Relaxed point defects in Y2CoOs3Si4 (P42/mcm)

Each is one defect in a periodic cell, named by the atoms that it adds and removes. Nearby atoms may have rearranged, and its site needn't be the most stable one. Unless it was free, the lattice is the bulk crystal's, which may come from another functional.

One Y vacancy (Co8Os24Si32Y15), relaxed in r2SCAN:
79
Lattice="-11.5851 0 0 5.7926 5.7926 9.658 0 23.1703 19.316" pbc="T T T"
Si -7.228 1.425 1.247
Si -1.392 1.42 1.246
Os -8.709 2.876 2.436
Os 0.022 2.885 2.425
Y -4.354 4.347 4.812
Y 1.435 4.365 4.841
Si -7.207 4.378 6.087
Si -1.428 4.386 6.09
Si -10.168 7.211 6.084
Si -4.384 7.201 6.055
Co -5.785 5.8 7.218
Os -2.908 5.815 7.233
Os -0.002 8.686 7.248
Os -8.682 5.802 7.251
Co 0.001 5.799 7.252
Os -8.685 8.683 7.251
Si -7.184 7.213 8.412
Si -1.435 7.217 8.411
Y 1.432 7.228 9.658
Y -7.219 10.146 9.658
Y -1.438 10.147 9.658
Si -4.368 10.15 10.905
Si 1.419 10.166 10.91
Si -7.206 13.006 10.909
Si -1.419 13.004 10.91
Os -0.002 8.686 12.068
Os 2.9 8.683 12.065
Os -8.681 11.582 12.069
Co -5.786 11.586 12.064
Os -2.9 11.583 12.068
Co -0.005 11.58 12.067
Si -1.428 10.157 13.23
Si 4.386 10.157 13.226
Si -4.375 13.002 13.232
Si 1.416 13.001 13.217
Y -7.22 13.02 14.475
Y -1.446 13.024 14.47
Y -4.354 15.932 14.504
Y -10.15 15.95 14.475
Si -7.221 15.95 15.744
Si -1.407 15.949 15.748
Si -10.167 18.795 15.742
Si -4.377 18.793 15.757
Os 0.022 14.47 16.891
Os 2.876 14.461 16.88
Co -5.797 17.373 16.907
Os -2.889 17.374 16.905
Co 0.007 17.379 16.91
Os 2.893 17.376 16.906
Os -11.576 20.281 16.909
Os -8.695 20.278 16.909
Si 1.425 15.942 18.069
Si -4.374 15.958 18.064
Si -7.212 18.797 18.064
Si -1.414 18.799 18.065
Y -4.357 18.813 19.316
Y 1.436 18.81 19.316
Y -7.231 21.744 19.316
Y -1.432 21.738 19.316
Si -4.372 21.757 20.567
Si 1.42 21.779 20.561
Os -5.796 20.282 21.727
Os -2.893 20.278 21.73
Os 0.009 20.281 21.723
Os 2.89 20.278 21.723
Co -5.792 23.177 21.722
Os -2.89 23.179 21.723
Os 2.885 23.193 21.741
Co 0.007 23.178 21.756
Si -1.414 21.756 22.887
Si 4.364 21.764 22.884
Si -4.375 24.588 22.89
Si 1.408 24.579 22.919
Y -1.446 24.609 24.162
Y 4.365 24.605 24.157
Os -0.003 26.074 26.563
Os 2.9 26.07 26.56
Si 1.421 27.549 27.723
Si -4.372 27.571 27.728
